Relaxed crystal structures

RbPdPS4 (I4/mcm), relaxed in PBE:
{"group": "I4/mcm", "cell": {"a": 8.434, "c": 12.454}, "sites": [["Rb", "4a", 0, 0, 0.25], ["P", "4b", 0, 0.5, 0.25], ["Pd", "4d", 0, 0.5, 0], ["S", "16l", 0.1307, 0.6307, 0.1412]]}

CsPdPS4 (I4/mcm), relaxed in PBE:
{"group": "I4/mcm", "cell": {"a": 8.819, "c": 12.459}, "sites": [["Cs", "4a", 0, 0, 0.25], ["P", "4b", 0, 0.5, 0.25], ["Pd", "4d", 0, 0.5, 0], ["S", "16l", 0.1249, 0.6249, 0.1412]]}

AuPS4 (P42/mcm), relaxed in PBE:
{"group": "P4_2/mcm", "cell": {"a": 6.353, "c": 12.492}, "sites": [["Au", "2a", 0, 0, 0], ["P", "2b", 0, 0, 0.25], ["S", "8o", 0.1742, 0.1742, 0.1426]]}

CsPtPS4 (I4/mcm), relaxed in PBE:
{"group": "I4/mcm", "cell": {"a": 8.792, "c": 12.567}, "sites": [["Cs", "4a", 0, 0, 0.25], ["P", "4b", 0, 0.5, 0.25], ["Pt", "4d", 0, 0.5, 0], ["S", "16l", 0.1243, 0.6243, 0.1399]]}

KAg2PS4 (I-42m), relaxed in PBE:
{"group": "I-42m", "cell": {"a": 6.615, "c": 8.586}, "sites": [["K", "2a", 0, 0, 0], ["Ag", "4d", 0, 0.5, 0.25], ["P", "2b", 0, 0, 0.5], ["S", "8i", 0.1824, 0.1824, 0.3627]]}
